Relaxed structures: Im-3m W(100) on P63mc AlN(10-10)

3 cells of W(100) on 2 of AlN(10-10), with [001] along [1-210]; the film is strained by +4.9% and −1.8% in the plane and −0.9% along its normal. The learned potential PET-MAD placed the film on the substrate, for up to three pairs of terminations. DFT then relaxed up to 6 Å on each side of the interface, with the rest of the substrate held and the rest of the film rigid, and the same atoms of each slab alone.

The interface (Al28N28W24), relaxed in r2SCAN+rVV10:
80
Lattice="3.1016 0 0 0 9.9436 0 0 0 43.2" pbc="T T F"
N 3.1 3.088 6.861
N 3.1 8.06 6.861
Al 3.099 4.838 7.058
Al 3.099 9.81 7.058
Al 1.55 2.504 7.628
Al 1.55 7.476 7.628
N 1.548 0.605 7.691
N 1.548 5.576 7.691
N 1.55 3.065 9.501
Al 1.55 4.949 9.537
N 1.55 8.037 9.501
Al 1.55 9.921 9.537
N 3.1 0.586 10.387
Al 3.1 2.49 10.383
N 3.1 5.558 10.387
Al 3.1 7.461 10.383
N 0 3.066 12.182
Al 0 4.963 12.182
N 0 8.038 12.182
Al 0 9.935 12.182
N 1.551 0.58 13.077
Al 1.551 2.478 13.077
N 1.551 5.552 13.077
Al 1.551 7.449 13.077
N 1.551 3.066 14.868
Al 1.551 4.963 14.868
N 1.551 8.038 14.868
Al 1.551 9.935 14.868
N 0 0.58 15.763
Al 0 2.478 15.763
N 0 5.552 15.763
Al 0 7.449 15.763
N 0 3.066 17.554
Al 0 4.963 17.554
N 0 8.038 17.554
Al 0 9.935 17.554
N 1.551 0.58 18.449
Al 1.551 2.478 18.449
N 1.551 5.552 18.449
Al 1.551 7.449 18.449
N 1.551 8.03 20.226
Al 1.551 9.935 20.217
N 1.551 3.072 20.256
Al 1.551 4.959 20.266
N 0 0.623 21.084
Al 0 7.407 21.116
Al 0 2.519 21.173
N 0 5.516 21.188
N 0.001 8.063 22.829
Al 0.001 9.884 22.788
N 0.001 3.061 23.02
Al 0.001 4.992 23.044
N 1.551 0.39 23.778
Al 1.552 2.272 23.909
N 1.552 5.783 23.898
Al 1.551 7.705 23.861
W 0.002 0.019 25.562
W 0.001 6.154 25.609
W 0.001 3.183 25.789
W 1.552 8.085 26.957
W 1.552 1.502 27.151
W 1.552 4.752 27.223
W 0.001 9.727 28.647
W 0.001 6.477 28.682
W 0.001 3.111 28.799
W 1.552 8.106 30.204
W 1.552 1.436 30.251
W 1.552 4.804 30.269
W 0.001 3.126 31.832
W 0.001 6.441 31.832
W 0.001 9.755 31.832
W 1.553 1.469 33.354
W 1.553 4.784 33.354
W 1.553 8.098 33.354
W 0.004 3.127 34.999
W 0.004 6.441 34.999
W 0.004 9.756 34.999
W 1.561 1.469 36.354
W 1.561 4.784 36.354
W 1.561 8.098 36.354

The strained slab of Im-3m W(100) alone (W24), relaxed in r2SCAN+rVV10:
24
Lattice="3.1016 0 0 0 9.9436 0 0 0 24" pbc="T T F"
W 0.008 3.083 6.708
W 0.008 6.398 6.708
W 0.008 9.713 6.708
W 1.558 1.427 8.068
W 1.558 4.742 8.068
W 1.558 8.056 8.068
W 0.007 3.084 9.674
W 0.007 6.399 9.674
W 0.007 9.713 9.674
W 1.557 1.427 11.21
W 1.557 4.741 11.21
W 1.557 8.056 11.21
W 0.006 3.084 12.795
W 0.006 6.399 12.795
W 0.006 9.713 12.795
W 1.558 1.427 14.317
W 1.558 4.742 14.317
W 1.558 8.056 14.317
W 0.009 3.085 15.962
W 0.009 6.399 15.962
W 0.009 9.714 15.962
W 1.566 1.427 17.317
W 1.566 4.742 17.317
W 1.566 8.056 17.317
